Relaxed structures: I4/mmm Li2CN2(101) on Pna21 MgGeN2(100)

4 cells of Li2CN2(101) on 2 of MgGeN2(100), with [11-1] along [001]; the film is strained by +2.0% and −2.9% in the plane and +0.6% along its normal. The learned potential PET-MAD placed the film on the substrate, for up to three pairs of terminations. DFT then relaxed up to 6 Å on each side of the interface, with the rest of the substrate held and the rest of the film rigid, and the same atoms of each slab alone.

The interface (24 C, 28 Ge, 48 Li, 28 Mg and 104 N atoms), relaxed in r2SCAN+rVV10:
232
Lattice="5.1618 0 0 0 13.1862 0 0 0 51.2" pbc="T T F"
N 0.492 5.69 6.807
N 0.492 12.284 6.807
Mg 2.482 5.778 6.902
Mg 2.482 12.371 6.902
N 0.689 2.592 7.101
N 0.689 9.185 7.101
Ge 2.422 2.523 7.329
Ge 2.422 9.116 7.329
Mg 5.158 0.777 7.746
N 3.291 4.041 7.664
Ge 0.016 4.23 7.691
Mg 5.158 7.371 7.746
N 3.291 10.634 7.664
Ge 0.016 10.823 7.691
N 3.08 0.938 7.894
N 3.08 7.531 7.894
N 0.474 4.229 9.56
N 0.474 10.822 9.56
Ge 2.527 0.809 9.734
Mg 2.58 4.145 9.688
Ge 2.527 7.402 9.734
Mg 2.58 10.738 9.688
N 0.685 0.702 9.77
N 0.685 7.295 9.77
N 3.282 5.895 10.443
N 3.282 12.488 10.443
Ge 5.144 5.75 10.5
Ge 5.144 12.343 10.5
N 3.063 2.346 10.641
Mg 5.161 2.481 10.554
N 3.063 8.939 10.641
Mg 5.161 9.074 10.554
N 0.488 5.648 12.297
N 0.488 12.241 12.297
Ge 2.541 2.467 12.441
Mg 2.58 5.781 12.38
Ge 2.541 9.06 12.441
Mg 2.58 12.374 12.38
N 0.681 2.59 12.517
N 0.681 9.183 12.517
N 3.262 4.004 13.176
N 3.262 10.597 13.176
Mg 0 0.812 13.313
Ge 5.122 4.126 13.251
Mg 0 7.405 13.313
Ge 5.122 10.719 13.251
N 3.069 0.945 13.396
N 3.069 7.538 13.396
N 0.488 4.242 15.042
N 0.488 10.835 15.042
Mg 2.58 4.109 15.125
Mg 2.58 10.702 15.125
Ge 2.541 0.83 15.187
Ge 2.541 7.423 15.187
N 0.681 0.707 15.262
N 0.681 7.3 15.262
N 3.262 5.886 15.922
N 3.262 12.479 15.922
Ge 5.122 5.763 15.997
Ge 5.122 12.356 15.997
N 3.069 2.351 16.142
Mg 0 2.484 16.058
N 3.069 8.944 16.142
Mg 0 9.077 16.058
N 0.488 5.648 17.787
N 0.488 12.241 17.787
Ge 2.541 2.467 17.932
Mg 2.58 5.781 17.87
Ge 2.541 9.06 17.932
Mg 2.58 12.374 17.87
N 0.681 2.59 18.007
N 0.681 9.183 18.007
N 3.262 4.004 18.667
Ge 5.122 4.126 18.742
N 3.262 10.597 18.667
Ge 5.122 10.719 18.742
Mg 0 0.812 18.804
Mg 0 7.405 18.804
N 3.069 0.945 18.887
N 3.069 7.538 18.887
N 0.482 4.245 20.53
N 0.49 10.844 20.543
Mg 2.574 4.11 20.612
Mg 2.583 10.715 20.61
Ge 2.552 0.837 20.688
N 0.691 7.311 20.745
Ge 2.551 7.434 20.678
N 0.689 0.703 20.757
N 3.26 5.887 21.388
N 3.268 12.476 21.423
Mg 5.156 2.472 21.549
Ge 5.111 5.778 21.451
Mg 0.015 9.07 21.539
Ge 5.119 12.371 21.486
N 3.052 2.369 21.619
N 3.076 8.974 21.61
N 0.478 5.648 23.234
N 0.499 12.258 23.31
Ge 2.553 2.382 23.448
Mg 2.569 5.756 23.365
Ge 2.618 8.986 23.434
Mg 2.598 12.356 23.411
N 0.673 2.573 23.535
N 0.736 9.159 23.544
Ge 5.054 4.121 24.073
Ge 5.13 10.7 24.089
N 3.242 3.968 24.189
N 3.323 10.542 24.24
N 3.003 0.888 24.339
Mg 5.089 7.373 24.303
N 3.073 7.469 24.298
Mg 5.056 0.848 24.375
N 0.526 4.623 25.879
Li 2.183 7.739 25.867
Li 2.33 3.811 25.975
Li 2.929 0.742 26.201
Li 3.63 10.341 26.206
N 0.41 11.063 26.19
N 0.388 7.791 26.587
C 1.496 11.461 26.647
N 4.866 1.117 26.708
C 4.739 4.672 26.658
C 0.796 1.609 27.016
C 4.432 8.035 27.003
N 2.537 11.815 27.185
N 1.859 2.088 27.374
N 3.777 4.687 27.407
N 3.293 8.311 27.412
Li 4.55 12.49 27.564
Li 1.441 9.2 27.664
Li 3.667 2.607 27.823
Li 2.657 6.233 27.838
Li 1.874 11.581 29.214
Li 0.672 1.6 29.276
Li 4.184 4.783 29.386
Li 3.079 8.247 29.404
N 0.261 12.754 29.611
N 1.525 9.558 29.669
N 4.204 2.76 29.806
N 2.767 6.272 29.849
C 1.68 5.86 30.248
C 0.469 9.181 30.178
C 4.369 12.422 30.151
C 3.113 2.458 30.282
N 0.593 5.444 30.636
N 2.009 2.166 30.732
N 4.578 8.795 30.676
N 3.299 12.083 30.659
Li 1.745 0.174 31.055
Li 0.454 3.471 31.055
Li 4.325 6.767 31.055
Li 3.035 10.064 31.055
Li 1.83 2.119 32.718
Li 0.539 5.416 32.718
Li 4.411 8.712 32.718
Li 3.12 12.009 32.718
N 1.566 0.175 33.098
N 0.276 3.471 33.098
N 4.147 6.768 33.098
N 2.857 10.064 33.098
C 4.392 3.036 33.575
C 3.102 6.333 33.575
C 1.811 9.629 33.575
C 0.521 12.926 33.575
N 3.348 2.601 34.053
N 2.058 5.897 34.053
N 0.767 9.194 34.053
N 4.639 12.49 34.053
Li 3.08 0.662 34.432
Li 1.79 3.958 34.432
Li 0.499 7.255 34.432
Li 4.371 10.551 34.432
Li 3.166 2.607 36.094
Li 1.875 5.903 36.094
Li 0.585 9.2 36.094
Li 4.456 12.496 36.094
N 2.902 0.662 36.475
N 1.612 3.959 36.475
N 0.321 7.255 36.475
N 4.192 10.552 36.475
C 1.857 0.227 36.952
C 0.566 3.524 36.952
C 4.438 6.82 36.952
C 3.147 10.117 36.952
N 4.684 3.088 37.43
N 3.394 6.385 37.43
N 2.103 9.681 37.43
N 0.813 12.978 37.43
Li 4.416 1.149 37.809
Li 3.126 4.446 37.809
Li 1.835 7.742 37.809
Li 0.545 11.039 37.809
Li 4.501 3.094 39.471
Li 3.211 6.391 39.471
Li 1.92 9.687 39.471
Li 0.63 12.984 39.471
N 4.238 1.15 39.852
N 2.947 4.446 39.852
N 1.657 7.743 39.852
N 0.366 11.039 39.852
C 3.166 0.762 40.303
C 1.876 4.059 40.303
C 0.585 7.355 40.303
C 4.457 10.652 40.303
N 2.093 0.38 40.755
N 0.803 3.677 40.755
N 4.674 6.973 40.755
N 3.384 10.27 40.755
Li 0.581 1.69 41.176
Li 4.452 4.987 41.176
Li 3.162 8.283 41.176
Li 1.871 11.58 41.176
Li 2 0.347 42.809
Li 0.709 3.644 42.809
Li 4.581 6.941 42.809
Li 3.29 10.237 42.809
N 0.531 1.669 43.247
N 4.402 4.965 43.247
N 3.112 8.262 43.247
N 1.821 11.558 43.247
C 4.594 1.298 43.663
C 3.303 4.594 43.663
C 2.013 7.891 43.663
C 0.723 11.187 43.663
N 3.502 0.929 44.066
N 2.211 4.226 44.066
N 0.921 7.522 44.066
N 4.792 10.819 44.066
Li 2.107 2.28 44.4
Li 0.817 5.577 44.4
Li 4.688 8.873 44.4
Li 3.398 12.17 44.4

The strained slab of I4/mmm Li2CN2(101) alone (24 C, 48 Li and 48 N atoms), relaxed in r2SCAN+rVV10:
120
Lattice="5.1618 0 0 0 13.1862 0 0 0 32" pbc="T T F"
Li 4.113 1.007 6.889
Li 2.822 4.304 6.89
Li 1.532 7.6 6.89
Li 0.242 10.897 6.889
N 2.735 2.365 7.223
N 1.444 5.661 7.224
N 0.154 8.958 7.224
N 4.025 12.254 7.223
C 1.634 1.993 7.609
C 0.344 5.289 7.609
C 4.215 8.586 7.609
C 2.925 11.883 7.609
N 0.529 1.62 8.006
N 4.401 4.917 8.006
N 3.111 8.213 8.006
N 1.82 11.51 8.006
Li 4.234 2.946 8.455
Li 2.943 6.243 8.455
Li 1.653 9.54 8.455
Li 0.362 12.836 8.455
Li 0.488 1.605 10.09
Li 4.359 4.901 10.09
Li 3.069 8.198 10.09
Li 1.778 11.494 10.09
N 4.152 2.915 10.506
N 2.862 6.212 10.506
N 1.571 9.508 10.506
N 0.281 12.805 10.506
C 3.067 2.552 10.948
C 1.776 5.848 10.948
C 0.486 9.145 10.948
C 4.357 12.441 10.948
N 1.98 2.187 11.389
N 0.689 5.484 11.389
N 4.561 8.78 11.389
N 3.27 12.077 11.389
Li 1.764 0.189 11.788
Li 0.474 3.486 11.788
Li 4.345 6.783 11.788
Li 3.055 10.079 11.788
Li 1.85 2.134 13.45
Li 0.559 5.431 13.45
Li 4.431 8.727 13.45
Li 3.14 12.024 13.45
N 1.586 0.19 13.83
N 0.296 3.486 13.83
N 4.167 6.783 13.83
N 2.877 10.08 13.83
C 4.412 3.051 14.307
C 3.122 6.348 14.307
C 1.831 9.644 14.307
C 0.541 12.941 14.307
N 3.368 2.616 14.786
N 2.078 5.912 14.786
N 0.787 9.209 14.786
N 4.659 12.505 14.786
Li 3.1 0.677 15.165
Li 1.81 3.973 15.165
Li 0.519 7.27 15.165
Li 4.391 10.567 15.165
Li 3.185 2.622 16.827
Li 1.895 5.918 16.827
Li 0.605 9.215 16.827
Li 4.476 12.511 16.827
N 2.922 0.677 17.207
N 1.631 3.974 17.207
N 0.341 7.27 17.207
N 4.212 10.567 17.207
C 1.877 0.242 17.684
C 0.586 3.539 17.684
C 4.457 6.835 17.684
C 3.167 10.132 17.684
N 4.704 3.103 18.163
N 3.413 6.4 18.163
N 2.123 9.696 18.163
N 0.833 12.993 18.163
Li 4.436 1.164 18.542
Li 3.145 4.461 18.542
Li 1.855 7.757 18.542
Li 0.565 11.054 18.542
Li 4.521 3.109 20.204
Li 3.231 6.406 20.204
Li 1.94 9.702 20.204
Li 0.65 12.999 20.204
N 4.258 1.165 20.584
N 2.967 4.461 20.584
N 1.677 7.758 20.584
N 0.386 11.055 20.584
C 3.186 0.777 21.036
C 1.895 4.074 21.036
C 0.605 7.37 21.036
C 4.476 10.667 21.036
N 2.113 0.396 21.487
N 0.823 3.692 21.487
N 4.694 6.989 21.487
N 3.404 10.285 21.487
Li 0.601 1.705 21.908
Li 4.472 5.002 21.908
Li 3.182 8.299 21.908
Li 1.891 11.595 21.908
Li 2.02 0.363 23.542
Li 0.729 3.659 23.542
Li 4.601 6.956 23.542
Li 3.31 10.252 23.542
N 0.55 1.684 23.98
N 4.422 4.98 23.98
N 3.131 8.277 23.98
N 1.841 11.573 23.98
C 4.614 1.313 24.395
C 3.323 4.609 24.395
C 2.033 7.906 24.395
C 0.743 11.202 24.395
N 3.522 0.944 24.798
N 2.231 4.241 24.798
N 0.941 7.537 24.798
N 4.812 10.834 24.798
Li 2.127 2.295 25.132
Li 0.837 5.592 25.132
Li 4.708 8.889 25.132
Li 3.418 12.185 25.132
